Relaxed surfaces of HgMn6O13 (P-1)

Miller indices refer to the conventional cell with roughly a = 10.3 Å, b = 10.3 Å, c = 6.1 Å, alpha = 84.2°, beta = 67.5°, gamma = 119.8°. A slab's termination, or an adsorbate's site, needn't be the most stable one. Unless it was free, the lattice is the bulk crystal's, which may come from another functional.

A (001) slab with H added as an adsorbate (HHg4Mn24O52, net moment 73 μB), relaxed in r2SCAN+U with the first 26 atoms held:
81
Lattice="10.308 0 0 5.1341 8.9682 0 0 0 24.4038" pbc="T T F"
Hg 5.82 5.995 6.513
O 5.347 7.947 7.106
O 4.421 4.546 7.183
O 7.737 5.364 7.181
O 6.631 2.732 7.319
O 12.973 6.855 7.316
O 8.222 8.237 7.319
O 10.978 8.929 7.347
O 8.611 0.718 7.353
O 1.092 1.411 7.392
O 3.839 1.999 7.377
O 9.447 3.387 7.404
O 12.152 4.087 7.412
O 10.235 6.15 7.381
Mn 14.16 8.03 8.245
Mn 4.254 0.404 8.315
Mn 7.035 1.107 8.273
Mn 5.033 3.173 8.267
Mn 7.836 3.873 8.275
Mn 3.079 5.255 8.298
Mn 8.607 6.616 8.285
Mn 11.39 7.317 8.306
Mn 6.621 8.711 8.261
Mn 9.82 1.809 8.356
Mn 2.276 2.495 8.363
Mn 10.609 4.564 8.366
O 4.178 6.466 9.186
O 7.069 7.168 9.183
O 9.802 7.77 9.249
O 12.576 8.491 9.228
O 10.219 0.16 9.253
O 2.68 0.862 9.267
O 5.455 1.568 9.265
O 8.192 2.257 9.285
O 11.001 2.951 9.328
O 3.501 3.659 9.284
O 6.273 4.155 9.337
O 8.975 5.026 9.28
O 11.802 5.732 9.277
Hg 5.776 6.236 10.689
Hg 6.497 2.94 11.212
O 6.03 4.994 12.509
O 5.161 1.864 12.572
O 8.224 2.617 12.583
O 3.309 4.089 12.625
O 11.603 6.136 12.648
O 9.602 8.197 12.644
O 10.067 0.606 12.713
O 2.48 1.312 12.683
O 10.844 3.392 12.684
O 8.828 5.442 12.662
O 4.105 6.871 12.657
O 6.842 7.547 12.684
O 12.404 8.922 12.651
Mn 5.702 0.435 13.617
Mn 8.43 1.088 13.645
Mn 11.228 1.79 13.633
Mn 3.744 2.479 13.601
Mn 9.153 3.795 13.589
Mn 12.07 4.516 13.567
Mn 4.508 5.215 13.633
Mn 10.011 6.664 13.563
Mn 12.798 7.297 13.59
Mn 8.039 8.704 13.623
Mn 7.268 5.896 13.65
Mn 5.266 8.002 13.677
O 13.198 5.694 14.541
O 11.203 7.73 14.54
O 1.334 0.18 14.609
O 4.108 0.881 14.574
O 6.903 1.364 14.643
O 9.611 2.256 14.595
O 2.115 2.96 14.559
O 4.751 3.675 14.591
O 7.756 4.404 14.617
O 10.452 5.007 14.623
O 5.676 6.35 14.605
O 8.466 7.085 14.568
O 13.975 8.415 14.586
H 10.465 5.035 15.588
Hg 6.44 3.128 16.07

A (001) slab with H added as an adsorbate (HHg4Mn24O52, net moment 73 μB), relaxed in r2SCAN+U with the first 26 atoms held:
81
Lattice="10.308 0 0 5.1341 8.9682 0 0 0 24.4038" pbc="T T F"
Hg 5.82 5.995 6.513
O 5.347 7.947 7.106
O 4.421 4.546 7.183
O 7.737 5.364 7.181
O 6.631 2.732 7.319
O 12.973 6.855 7.316
O 8.222 8.237 7.319
O 10.978 8.929 7.347
O 8.611 0.718 7.353
O 1.092 1.411 7.392
O 3.839 1.999 7.377
O 9.447 3.387 7.404
O 12.152 4.087 7.412
O 10.235 6.15 7.381
Mn 14.16 8.03 8.245
Mn 4.254 0.404 8.315
Mn 7.035 1.107 8.273
Mn 5.033 3.173 8.267
Mn 7.836 3.873 8.275
Mn 3.079 5.255 8.298
Mn 8.607 6.616 8.285
Mn 11.39 7.317 8.306
Mn 6.621 8.711 8.261
Mn 9.82 1.809 8.356
Mn 2.276 2.495 8.363
Mn 10.609 4.564 8.366
O 4.182 6.465 9.184
O 7.069 7.168 9.181
O 9.802 7.771 9.249
O 12.576 8.49 9.228
O 10.219 0.161 9.253
O 2.68 0.862 9.267
O 5.454 1.568 9.263
O 8.191 2.259 9.288
O 11.001 2.951 9.329
O 3.5 3.658 9.281
O 6.274 4.164 9.336
O 8.975 5.025 9.279
O 11.802 5.731 9.277
Hg 5.765 6.256 10.699
Hg 6.484 3.011 11.202
O 3.575 4.17 12.519
O 2.513 1.485 12.635
O 10.728 3.533 12.649
O 6.097 5.112 12.565
O 11.558 6.339 12.586
O 4.132 7.003 12.594
O 6.868 7.699 12.644
O 9.637 8.393 12.644
O 7.269 0.129 12.667
O 10.028 0.776 12.678
O 5.297 2.063 12.737
O 8.818 5.6 12.665
O 8.098 2.795 12.756
Mn 12.052 4.676 13.424
Mn 12.803 7.43 13.538
Mn 11.229 1.955 13.586
Mn 3.738 2.648 13.589
Mn 9.168 3.975 13.635
Mn 4.511 5.368 13.597
Mn 10.008 6.811 13.554
Mn 5.28 8.153 13.624
Mn 8.052 8.876 13.597
Mn 5.706 0.537 13.672
Mn 8.461 1.211 13.676
Mn 7.273 6.102 13.656
O 13.212 5.854 14.443
O 2.114 3.098 14.466
O 11.223 7.836 14.537
O 1.334 0.344 14.552
O 4.097 1.018 14.591
O 9.637 2.398 14.613
O 5.684 6.547 14.585
O 8.466 7.288 14.558
O 14.014 8.525 14.55
O 4.577 3.897 14.725
O 10.347 5.221 14.669
O 6.976 1.28 14.84
O 7.831 4.705 14.752
Hg 6.453 3.215 15.415
H 10.117 5.335 15.6

A (001) slab with H added as an adsorbate (HHg4Mn24O52, net moment 73 μB), relaxed in r2SCAN+U with the first 26 atoms held:
81
Lattice="10.308 0 0 5.1341 8.9682 0 0 0 24.4038" pbc="T T F"
Hg 5.82 5.995 6.513
O 5.347 7.947 7.106
O 4.421 4.546 7.183
O 7.737 5.364 7.181
O 6.631 2.732 7.319
O 12.973 6.855 7.316
O 8.222 8.237 7.319
O 10.978 8.929 7.347
O 8.611 0.718 7.353
O 1.092 1.411 7.392
O 3.839 1.999 7.377
O 9.447 3.387 7.404
O 12.152 4.087 7.412
O 10.235 6.15 7.381
Mn 14.16 8.03 8.245
Mn 4.254 0.404 8.315
Mn 7.035 1.107 8.273
Mn 5.033 3.173 8.267
Mn 7.836 3.873 8.275
Mn 3.079 5.255 8.298
Mn 8.607 6.616 8.285
Mn 11.39 7.317 8.306
Mn 6.621 8.711 8.261
Mn 9.82 1.809 8.356
Mn 2.276 2.495 8.363
Mn 10.609 4.564 8.366
O 4.181 6.466 9.185
O 7.068 7.167 9.182
O 9.802 7.77 9.249
O 12.576 8.49 9.227
O 10.219 0.16 9.254
O 2.68 0.863 9.267
O 5.454 1.57 9.264
O 8.19 2.259 9.287
O 11.001 2.951 9.328
O 3.501 3.659 9.283
O 6.271 4.171 9.33
O 8.974 5.025 9.279
O 11.802 5.732 9.276
Hg 5.766 6.287 10.713
Hg 6.456 3.034 11.2
O 9.535 8.642 12.543
O 7.226 0.156 12.632
O 3.287 4.259 12.647
O 5.991 5.112 12.59
O 8.765 5.542 12.642
O 11.613 6.241 12.584
O 4.083 7.008 12.617
O 6.809 7.707 12.624
O 10.005 0.792 12.678
O 2.458 1.559 12.666
O 8.088 2.808 12.726
O 10.77 3.553 12.673
O 5.243 2.208 12.79
Mn 9.974 6.816 13.413
Mn 12.743 7.46 13.53
Mn 5.635 0.591 13.618
Mn 11.184 1.953 13.62
Mn 9.152 3.968 13.635
Mn 12.018 4.684 13.563
Mn 7.246 6.11 13.645
Mn 5.236 8.173 13.626
Mn 8.019 8.905 13.559
Mn 8.41 1.226 13.667
Mn 3.665 2.674 13.653
Mn 4.447 5.421 13.65
O 11.158 7.888 14.441
O 13.129 5.896 14.523
O 8.418 7.314 14.48
O 13.957 8.547 14.542
O 1.277 0.347 14.56
O 4.046 1.06 14.596
O 9.587 2.393 14.62
O 2.043 3.11 14.571
O 5.642 6.558 14.594
O 10.474 5.048 14.676
O 6.941 1.312 14.817
O 4.514 3.946 14.772
O 7.841 4.72 14.751
Hg 6.414 3.244 15.377
H 10.559 4.894 15.626

A (001) slab with H added as an adsorbate (HHg4Mn24O52, net moment 73 μB), relaxed in r2SCAN+U with the first 26 atoms held:
81
Lattice="10.308 0 0 5.1341 8.9682 0 0 0 24.4038" pbc="T T F"
Hg 5.82 5.995 6.513
O 5.347 7.947 7.106
O 4.421 4.546 7.183
O 7.737 5.364 7.181
O 6.631 2.732 7.319
O 12.973 6.855 7.316
O 8.222 8.237 7.319
O 10.978 8.929 7.347
O 8.611 0.718 7.353
O 1.092 1.411 7.392
O 3.839 1.999 7.377
O 9.447 3.387 7.404
O 12.152 4.087 7.412
O 10.235 6.15 7.381
Mn 14.16 8.03 8.245
Mn 4.254 0.404 8.315
Mn 7.035 1.107 8.273
Mn 5.033 3.173 8.267
Mn 7.836 3.873 8.275
Mn 3.079 5.255 8.298
Mn 8.607 6.616 8.285
Mn 11.39 7.317 8.306
Mn 6.621 8.711 8.261
Mn 9.82 1.809 8.356
Mn 2.276 2.495 8.363
Mn 10.609 4.564 8.366
O 4.181 6.466 9.186
O 7.067 7.166 9.182
O 9.801 7.77 9.249
O 12.576 8.49 9.228
O 10.219 0.161 9.254
O 2.68 0.862 9.267
O 5.454 1.568 9.264
O 8.191 2.259 9.288
O 11 2.95 9.328
O 3.501 3.659 9.283
O 6.275 4.167 9.333
O 8.974 5.025 9.279
O 11.803 5.732 9.275
Hg 5.77 6.269 10.709
Hg 6.498 3.027 11.199
O 11.468 6.207 12.454
O 10.805 3.54 12.625
O 3.359 4.285 12.608
O 6.049 5.142 12.588
O 8.784 5.624 12.614
O 4.203 7.104 12.636
O 6.876 7.751 12.643
O 9.651 8.467 12.614
O 7.32 0.249 12.668
O 10.062 0.818 12.717
O 2.531 1.549 12.661
O 8.131 2.843 12.739
O 5.281 2.169 12.759
Mn 12.785 7.49 13.429
Mn 11.995 4.746 13.491
Mn 10.041 6.795 13.493
Mn 5.717 0.592 13.648
Mn 11.258 2 13.615
Mn 3.714 2.709 13.626
Mn 9.243 4.059 13.616
Mn 4.474 5.456 13.625
Mn 7.297 6.128 13.65
Mn 8.101 8.912 13.593
Mn 8.482 1.337 13.684
Mn 5.371 8.208 13.651
O 13.149 5.919 14.434
O 2.095 3.163 14.524
O 10.47 5.219 14.482
O 8.487 7.314 14.519
O 11.204 7.882 14.458
O 1.394 0.387 14.586
O 4.116 1.074 14.589
O 9.672 2.478 14.621
O 5.701 6.59 14.609
O 4.556 3.975 14.741
O 7.903 4.763 14.74
O 14.166 8.694 14.736
O 6.997 1.36 14.838
Hg 6.462 3.318 15.356
H 14.254 8.771 15.693

A (001) slab with H added as an adsorbate (HHg4Mn24O52, net moment 73 μB), relaxed in r2SCAN+U with the first 26 atoms held:
81
Lattice="10.308 0 0 5.1341 8.9682 0 0 0 24.4038" pbc="T T F"
Hg 5.82 5.995 6.513
O 5.347 7.947 7.106
O 4.421 4.546 7.183
O 7.737 5.364 7.181
O 6.631 2.732 7.319
O 12.973 6.855 7.316
O 8.222 8.237 7.319
O 10.978 8.929 7.347
O 8.611 0.718 7.353
O 1.092 1.411 7.392
O 3.839 1.999 7.377
O 9.447 3.387 7.404
O 12.152 4.087 7.412
O 10.235 6.15 7.381
Mn 14.16 8.03 8.245
Mn 4.254 0.404 8.315
Mn 7.035 1.107 8.273
Mn 5.033 3.173 8.267
Mn 7.836 3.873 8.275
Mn 3.079 5.255 8.298
Mn 8.607 6.616 8.285
Mn 11.39 7.317 8.306
Mn 6.621 8.711 8.261
Mn 9.82 1.809 8.356
Mn 2.276 2.495 8.363
Mn 10.609 4.564 8.366
O 4.182 6.465 9.186
O 7.068 7.167 9.176
O 9.802 7.771 9.248
O 12.576 8.491 9.228
O 10.219 0.161 9.254
O 2.68 0.863 9.267
O 5.455 1.569 9.266
O 8.191 2.258 9.289
O 11 2.95 9.328
O 3.502 3.659 9.283
O 6.273 4.16 9.336
O 8.975 5.025 9.279
O 11.802 5.732 9.277
Hg 5.775 6.258 10.701
Hg 6.501 2.969 11.198
O 6.023 5.05 12.543
O 7.023 7.567 12.541
O 2.49 1.437 12.632
O 10.807 3.465 12.64
O 3.317 4.183 12.617
O 8.843 5.518 12.618
O 11.621 6.255 12.574
O 9.667 8.336 12.624
O 7.264 0.081 12.691
O 9.97 0.731 12.743
O 5.226 2.03 12.701
O 8.109 2.753 12.745
O 4.061 6.965 12.664
Mn 12.004 4.621 13.541
Mn 10.026 6.707 13.541
Mn 8.066 8.785 13.541
Mn 11.219 1.87 13.608
Mn 3.69 2.583 13.602
Mn 9.24 3.955 13.632
Mn 4.468 5.338 13.619
Mn 7.295 6.029 13.604
Mn 12.74 7.369 13.556
Mn 5.31 8.084 13.634
Mn 5.671 0.505 13.65
Mn 8.413 1.231 13.691
O 1.388 0.276 14.542
O 2.071 3.048 14.522
O 10.473 5.116 14.505
O 13.151 5.81 14.516
O 8.482 7.204 14.515
O 11.191 7.794 14.536
O 4.078 0.977 14.569
O 9.633 2.355 14.626
O 5.716 6.426 14.575
O 4.55 3.837 14.708
O 7.916 4.67 14.742
O 13.839 8.502 14.749
O 6.905 1.317 14.826
Hg 6.472 3.298 15.407
H 13.503 8.546 15.654

A (001) slab with H added as an adsorbate (HHg4Mn24O52, net moment 73 μB), relaxed in r2SCAN+U with the first 26 atoms held:
81
Lattice="10.308 0 0 5.1341 8.9682 0 0 0 24.4038" pbc="T T F"
Hg 5.82 5.995 6.513
O 5.347 7.947 7.106
O 4.421 4.546 7.183
O 7.737 5.364 7.181
O 6.631 2.732 7.319
O 12.973 6.855 7.316
O 8.222 8.237 7.319
O 10.978 8.929 7.347
O 8.611 0.718 7.353
O 1.092 1.411 7.392
O 3.839 1.999 7.377
O 9.447 3.387 7.404
O 12.152 4.087 7.412
O 10.235 6.15 7.381
Mn 14.16 8.03 8.245
Mn 4.254 0.404 8.315
Mn 7.035 1.107 8.273
Mn 5.033 3.173 8.267
Mn 7.836 3.873 8.275
Mn 3.079 5.255 8.298
Mn 8.607 6.616 8.285
Mn 11.39 7.317 8.306
Mn 6.621 8.711 8.261
Mn 9.82 1.809 8.356
Mn 2.276 2.495 8.363
Mn 10.609 4.564 8.366
O 4.181 6.466 9.191
O 7.069 7.167 9.184
O 9.802 7.77 9.249
O 12.577 8.49 9.228
O 10.219 0.16 9.254
O 2.68 0.863 9.268
O 5.456 1.57 9.264
O 8.195 2.256 9.284
O 11 2.951 9.329
O 3.498 3.661 9.282
O 6.267 4.169 9.324
O 8.974 5.025 9.28
O 11.802 5.732 9.277
Hg 5.764 6.249 10.7
Hg 6.63 3.059 11.207
O 8.256 2.95 12.614
O 10.981 3.519 12.62
O 6.156 5.13 12.578
O 8.955 5.655 12.608
O 11.773 6.321 12.599
O 2.657 1.483 12.7
O 3.492 4.225 12.657
O 4.251 7.011 12.686
O 6.984 7.713 12.67
O 9.773 8.408 12.687
O 7.404 0.092 12.752
O 10.203 0.704 12.752
O 5.406 2.084 12.8
Mn 11.357 1.938 13.623
Mn 9.364 4.033 13.55
Mn 12.148 4.674 13.558
Mn 7.42 6.09 13.639
Mn 10.165 6.765 13.569
Mn 12.907 7.403 13.598
Mn 8.21 8.866 13.635
Mn 5.831 0.538 13.734
Mn 8.557 1.302 13.659
Mn 3.856 2.639 13.666
Mn 4.619 5.373 13.668
Mn 5.473 8.127 13.68
O 10.61 5.171 14.492
O 13.301 5.837 14.549
O 1.483 0.325 14.617
O 4.214 1.018 14.648
O 9.768 2.464 14.564
O 2.206 3.111 14.551
O 5.847 6.502 14.634
O 8.612 7.255 14.556
O 11.354 7.811 14.579
O 8.036 4.734 14.708
O 4.743 3.89 14.75
O 14.187 8.397 14.764
O 7.052 1.265 14.942
Hg 6.704 3.25 15.401
H 14.206 8.129 15.692

A (001) slab with H added as an adsorbate (HHg4Mn24O52, net moment 73 μB), relaxed in r2SCAN+U with the first 26 atoms held:
81
Lattice="10.308 0 0 5.1341 8.9682 0 0 0 24.4038" pbc="T T F"
Hg 5.82 5.995 6.513
O 5.347 7.947 7.106
O 4.421 4.546 7.183
O 7.737 5.364 7.181
O 6.631 2.732 7.319
O 12.973 6.855 7.316
O 8.222 8.237 7.319
O 10.978 8.929 7.347
O 8.611 0.718 7.353
O 1.092 1.411 7.392
O 3.839 1.999 7.377
O 9.447 3.387 7.404
O 12.152 4.087 7.412
O 10.235 6.15 7.381
Mn 14.16 8.03 8.245
Mn 4.254 0.404 8.315
Mn 7.035 1.107 8.273
Mn 5.033 3.173 8.267
Mn 7.836 3.873 8.275
Mn 3.079 5.255 8.298
Mn 8.607 6.616 8.285
Mn 11.39 7.317 8.306
Mn 6.621 8.711 8.261
Mn 9.82 1.809 8.356
Mn 2.276 2.495 8.363
Mn 10.609 4.564 8.366
O 4.179 6.465 9.18
O 7.069 7.166 9.18
O 9.802 7.771 9.249
O 12.576 8.491 9.228
O 10.22 0.161 9.253
O 2.681 0.862 9.267
O 5.455 1.569 9.268
O 8.191 2.258 9.288
O 11.001 2.951 9.329
O 3.501 3.658 9.283
O 6.272 4.157 9.337
O 8.974 5.026 9.28
O 11.801 5.732 9.277
Hg 5.785 6.262 10.693
Hg 6.446 2.964 11.21
O 5.844 4.998 12.517
O 6.653 7.785 12.523
O 7.116 0.089 12.65
O 2.365 1.442 12.623
O 10.64 3.463 12.634
O 3.155 4.17 12.594
O 11.453 6.233 12.563
O 14.251 6.95 12.565
O 9.482 8.318 12.611
O 9.858 0.746 12.661
O 5.107 2.034 12.713
O 8.672 5.437 12.685
O 7.922 2.779 12.863
Mn 11.868 4.636 13.529
Mn 9.865 6.69 13.532
Mn 12.637 7.393 13.519
Mn 7.888 8.783 13.538
Mn 5.529 0.477 13.631
Mn 11.087 1.864 13.584
Mn 3.548 2.577 13.586
Mn 4.307 5.348 13.566
Mn 7.09 5.972 13.615
Mn 5.122 8.103 13.566
Mn 8.307 1.158 13.697
Mn 9.147 3.897 13.674
O 1.18 0.262 14.526
O 1.933 3.039 14.508
O 10.342 5.109 14.531
O 13.014 5.817 14.47
O 5.481 6.487 14.524
O 8.308 7.199 14.497
O 11.056 7.779 14.492
O 13.848 8.463 14.531
O 3.935 0.963 14.56
O 9.552 2.291 14.627
O 4.396 3.873 14.702
O 6.809 1.209 14.837
O 7.891 4.484 15.069
Hg 6.174 3.098 15.408
H 8.399 4.89 15.786

A (001) slab with H added as an adsorbate (HHg4Mn24O52, net moment 73 μB), relaxed in r2SCAN+U with the first 26 atoms held:
81
Lattice="10.308 0 0 5.1341 8.9682 0 0 0 24.4038" pbc="T T F"
Hg 5.82 5.995 6.513
O 5.347 7.947 7.106
O 4.421 4.546 7.183
O 7.737 5.364 7.181
O 6.631 2.732 7.319
O 12.973 6.855 7.316
O 8.222 8.237 7.319
O 10.978 8.929 7.347
O 8.611 0.718 7.353
O 1.092 1.411 7.392
O 3.839 1.999 7.377
O 9.447 3.387 7.404
O 12.152 4.087 7.412
O 10.235 6.15 7.381
Mn 14.16 8.03 8.245
Mn 4.254 0.404 8.315
Mn 7.035 1.107 8.273
Mn 5.033 3.173 8.267
Mn 7.836 3.873 8.275
Mn 3.079 5.255 8.298
Mn 8.607 6.616 8.285
Mn 11.39 7.317 8.306
Mn 6.621 8.711 8.261
Mn 9.82 1.809 8.356
Mn 2.276 2.495 8.363
Mn 10.609 4.564 8.366
O 4.176 6.463 9.186
O 7.073 7.165 9.174
O 9.803 7.771 9.249
O 12.577 8.491 9.228
O 10.217 0.16 9.254
O 2.68 0.863 9.268
O 5.455 1.569 9.265
O 8.19 2.258 9.288
O 11 2.95 9.329
O 3.501 3.66 9.283
O 6.272 4.164 9.341
O 8.976 5.022 9.28
O 11.802 5.732 9.277
Hg 5.729 6.273 10.704
Hg 6.514 2.981 11.201
O 6.765 7.517 12.521
O 10.086 0.754 12.639
O 10.855 3.519 12.621
O 6.022 4.991 12.623
O 8.826 5.55 12.612
O 11.64 6.285 12.602
O 4.106 6.959 12.614
O 7.304 0.115 12.676
O 2.6 1.518 12.699
O 8.156 2.78 12.722
O 3.35 4.227 12.679
O 9.717 8.41 12.685
O 5.313 2.115 12.794
Mn 10.05 6.749 13.542
Mn 11.285 1.908 13.592
Mn 9.298 3.95 13.56
Mn 12.041 4.683 13.577
Mn 7.251 6.061 13.563
Mn 12.815 7.438 13.567
Mn 5.295 8.12 13.581
Mn 8.106 8.845 13.618
Mn 5.74 0.548 13.706
Mn 8.517 1.208 13.65
Mn 3.753 2.635 13.697
Mn 4.487 5.38 13.659
O 1.326 0.29 14.525
O 10.456 5.139 14.507
O 13.177 5.869 14.537
O 8.457 7.171 14.505
O 11.237 7.823 14.547
O 14.058 8.522 14.54
O 9.707 2.384 14.569
O 2.091 3.089 14.561
O 5.708 6.524 14.574
O 4.286 1.158 14.737
O 4.559 3.961 14.841
O 7.878 4.621 14.799
O 7.097 1.276 14.863
Hg 6.262 3.028 15.488
H 8.353 5.096 15.5

A (001) slab with H added as an adsorbate (HHg4Mn24O52, net moment 73 μB), relaxed in r2SCAN+U with the first 26 atoms held:
81
Lattice="10.308 0 0 5.1341 8.9682 0 0 0 24.4038" pbc="T T F"
Hg 5.82 5.995 6.513
O 5.347 7.947 7.106
O 4.421 4.546 7.183
O 7.737 5.364 7.181
O 6.631 2.732 7.319
O 12.973 6.855 7.316
O 8.222 8.237 7.319
O 10.978 8.929 7.347
O 8.611 0.718 7.353
O 1.092 1.411 7.392
O 3.839 1.999 7.377
O 9.447 3.387 7.404
O 12.152 4.087 7.412
O 10.235 6.15 7.381
Mn 14.16 8.03 8.245
Mn 4.254 0.404 8.315
Mn 7.035 1.107 8.273
Mn 5.033 3.173 8.267
Mn 7.836 3.873 8.275
Mn 3.079 5.255 8.298
Mn 8.607 6.616 8.285
Mn 11.39 7.317 8.306
Mn 6.621 8.711 8.261
Mn 9.82 1.809 8.356
Mn 2.276 2.495 8.363
Mn 10.609 4.564 8.366
O 4.179 6.466 9.184
O 7.069 7.168 9.183
O 9.802 7.77 9.249
O 12.576 8.491 9.228
O 10.219 0.161 9.253
O 2.68 0.863 9.267
O 5.456 1.569 9.265
O 8.194 2.257 9.286
O 11 2.951 9.328
O 3.501 3.66 9.282
O 6.274 4.154 9.338
O 8.975 5.025 9.28
O 11.802 5.732 9.277
Hg 5.768 6.231 10.687
Hg 6.525 2.956 11.212
O 6.02 5.021 12.51
O 5.202 1.925 12.638
O 8.183 2.654 12.64
O 3.324 4.116 12.644
O 8.816 5.484 12.645
O 11.611 6.191 12.628
O 4.099 6.91 12.649
O 7.259 0.015 12.661
O 10.043 0.653 12.695
O 2.494 1.355 12.682
O 10.839 3.41 12.664
O 6.829 7.59 12.667
O 9.618 8.262 12.653
Mn 5.651 0.429 13.596
Mn 8.481 1.134 13.614
Mn 11.242 1.834 13.629
Mn 3.733 2.528 13.622
Mn 9.201 3.875 13.618
Mn 12.009 4.574 13.585
Mn 4.483 5.252 13.625
Mn 7.261 5.939 13.637
Mn 10.022 6.636 13.591
Mn 12.793 7.338 13.578
Mn 8.037 8.731 13.618
Mn 5.267 8.031 13.671
O 10.44 5.046 14.533
O 13.186 5.751 14.533
O 11.212 7.775 14.545
O 1.329 0.211 14.595
O 4.098 0.894 14.583
O 9.634 2.278 14.591
O 2.101 2.989 14.558
O 4.733 3.733 14.624
O 7.755 4.472 14.623
O 5.671 6.402 14.597
O 8.451 7.116 14.554
O 13.974 8.468 14.583
O 6.906 1.384 14.798
H 7.057 0.767 15.533
Hg 6.382 3.551 16.187
